Relaxed structures: CuFeSb

In CuFeSb, every Cu atom was replaced by Co, Zn or Ag. Each began in the structure of CuFeSb, and the atoms and the lattice relaxed within its symmetry.

CuFeSb (P4/nmm), spin-polarized, relaxed in r2SCAN+rVV10:
{"group": "P4/nmm", "origin": 2, "cell": {"a": 3.855, "c": 6.344}, "sites": [["Cu", "2c", 0.25, 0.25, 0.7224], ["Fe", "2a", 0.25, 0.75, 0], ["Sb", "2c", 0.25, 0.25, 0.3041]]}

CuFeSb (P4/nmm), spin-polarized, relaxed in HSE06:
{"group": "P4/nmm", "origin": 2, "cell": {"a": 3.912, "c": 6.441}, "sites": [["Cu", "2c", 0.25, 0.25, 0.7118], ["Fe", "2a", 0.25, 0.75, 0], ["Sb", "2c", 0.25, 0.25, 0.3002]]}

CuFeSb (P4/nmm), spin-polarized, relaxed in HISS:
{"group": "P4/nmm", "origin": 2, "cell": {"a": 3.929, "c": 6.436}, "sites": [["Cu", "2c", 0.25, 0.25, 0.7077], ["Fe", "2a", 0.25, 0.75, 0], ["Sb", "2c", 0.25, 0.25, 0.2971]]}

CoFeSb (P4/nmm), spin-polarized, relaxed in PBEsol (doubtful: two programs disagree under PBEsol):
{"group": "P4/nmm", "origin": 2, "cell": {"a": 3.685, "c": 6.187}, "sites": [["Co", "2c", 0.25, 0.25, 0.7377], ["Fe", "2a", 0.25, 0.75, 0], ["Sb", "2c", 0.25, 0.25, 0.3203]]}

CoFeSb (P4/nmm), spin-polarized, relaxed in r2SCAN+rVV10:
{"group": "P4/nmm", "origin": 2, "cell": {"a": 3.881, "c": 6.195}, "sites": [["Co", "2c", 0.25, 0.25, 0.7518], ["Fe", "2a", 0.25, 0.75, 0], ["Sb", "2c", 0.25, 0.25, 0.3166]]}

CoFeSb (P4/nmm), spin-polarized, relaxed in HSE06:
{"group": "P4/nmm", "origin": 2, "cell": {"a": 3.909, "c": 6.337}, "sites": [["Co", "2c", 0.25, 0.25, 0.7457], ["Fe", "2a", 0.25, 0.75, 0], ["Sb", "2c", 0.25, 0.25, 0.3164]]}

CoFeSb (P4/nmm), spin-polarized, relaxed in HISS:
{"group": "P4/nmm", "origin": 2, "cell": {"a": 3.862, "c": 6.481}, "sites": [["Co", "2c", 0.25, 0.25, 0.7363], ["Fe", "2a", 0.25, 0.75, 0], ["Sb", "2c", 0.25, 0.25, 0.3166]]}

ZnFeSb (P4/nmm), relaxed in PBEsol:
{"group": "P4/nmm", "origin": 2, "cell": {"a": 4.085, "c": 5.742}, "sites": [["Fe", "2a", 0.25, 0.75, 0], ["Sb", "2c", 0.25, 0.25, 0.2701], ["Zn", "2c", 0.25, 0.25, 0.7381]]}

ZnFeSb (P4/nmm), relaxed in r2SCAN+rVV10 (doubtful: a missing or small moment may come from starting with too little spin, or none):
{"group": "P4/nmm", "origin": 2, "cell": {"a": 4.097, "c": 5.745}, "sites": [["Fe", "2a", 0.25, 0.75, 0], ["Sb", "2c", 0.25, 0.25, 0.269], ["Zn", "2c", 0.25, 0.25, 0.7386]]}

ZnFeSb (P4/nmm), relaxed in HSE06 (doubtful: a missing or small moment may come from starting with too little spin, or none):
{"group": "P4/nmm", "origin": 2, "cell": {"a": 4.112, "c": 5.751}, "sites": [["Fe", "2a", 0.25, 0.75, 0], ["Sb", "2c", 0.25, 0.25, 0.263], ["Zn", "2c", 0.25, 0.25, 0.736]]}

ZnFeSb (P4/nmm), relaxed in HISS (doubtful: a missing or small moment may come from starting with too little spin, or none):
{"group": "P4/nmm", "origin": 2, "cell": {"a": 4.109, "c": 5.684}, "sites": [["Fe", "2a", 0.25, 0.75, 0], ["Sb", "2c", 0.25, 0.25, 0.2612], ["Zn", "2c", 0.25, 0.25, 0.7364]]}

AgFeSb (P4/nmm), spin-polarized, unstable to distortion according to a learned potential, relaxed in PBEsol:
{"group": "P4/nmm", "origin": 2, "cell": {"a": 4.06, "c": 6.452}, "sites": [["Ag", "2c", 0.25, 0.25, 0.7102], ["Fe", "2a", 0.25, 0.75, 0], ["Sb", "2c", 0.25, 0.25, 0.2728]]}

AgFeSb (P4/nmm), spin-polarized, unstable to distortion according to a learned potential, relaxed in r2SCAN+rVV10:
{"group": "P4/nmm", "origin": 2, "cell": {"a": 4.076, "c": 6.631}, "sites": [["Ag", "2c", 0.25, 0.25, 0.7084], ["Fe", "2a", 0.25, 0.75, 0], ["Sb", "2c", 0.25, 0.25, 0.2786]]}

AgFeSb (P4/nmm), spin-polarized, unstable to distortion according to a learned potential, relaxed in HSE06:
{"group": "P4/nmm", "origin": 2, "cell": {"a": 4.132, "c": 6.754}, "sites": [["Ag", "2c", 0.25, 0.25, 0.6976], ["Fe", "2a", 0.25, 0.75, 0], ["Sb", "2c", 0.25, 0.25, 0.2753]]}

AgFeSb (P4/nmm), spin-polarized, unstable to distortion according to a learned potential, relaxed in HISS:
{"group": "P4/nmm", "origin": 2, "cell": {"a": 4.151, "c": 6.769}, "sites": [["Ag", "2c", 0.25, 0.25, 0.6935], ["Fe", "2a", 0.25, 0.75, 0], ["Sb", "2c", 0.25, 0.25, 0.2726]]}

ZnFeSb (P4/nmm), held on the lattice of CuFeSb, spin-polarized, relaxed in r2SCAN:
{"group": "P4/nmm", "origin": 2, "cell": {"a": 3.875, "c": 6.369}, "sites": [["Fe", "2a", 0.25, 0.75, 0], ["Sb", "2c", 0.25, 0.25, 0.2976], ["Zn", "2c", 0.25, 0.25, 0.7254]]}

ZnFeSb (P4/nmm), held on the lattice of CuFeSb, spin-polarized, relaxed in PBEsol:
{"group": "P4/nmm", "origin": 2, "cell": {"a": 3.846, "c": 6.201}, "sites": [["Fe", "2a", 0.25, 0.75, 0], ["Sb", "2c", 0.25, 0.25, 0.2773], ["Zn", "2c", 0.25, 0.25, 0.7372]]}

ZnFeSb (P4/nmm), held on the lattice of CuFeSb, spin-polarized, relaxed in r2SCAN+rVV10:
{"group": "P4/nmm", "origin": 2, "cell": {"a": 3.855, "c": 6.344}, "sites": [["Fe", "2a", 0.25, 0.75, 0], ["Sb", "2c", 0.25, 0.25, 0.2987], ["Zn", "2c", 0.25, 0.25, 0.726]]}

ZnFeSb (P4/nmm), held on the lattice of CuFeSb, spin-polarized, relaxed in HSE06:
{"group": "P4/nmm", "origin": 2, "cell": {"a": 3.914, "c": 6.44}, "sites": [["Fe", "2a", 0.25, 0.75, 0], ["Sb", "2c", 0.25, 0.25, 0.2953], ["Zn", "2c", 0.25, 0.25, 0.7164]]}

ZnFeSb (P4/nmm), held on the lattice of CuFeSb, spin-polarized, relaxed in HISS:
{"group": "P4/nmm", "origin": 2, "cell": {"a": 3.929, "c": 6.436}, "sites": [["Fe", "2a", 0.25, 0.75, 0], ["Sb", "2c", 0.25, 0.25, 0.293], ["Zn", "2c", 0.25, 0.25, 0.7127]]}
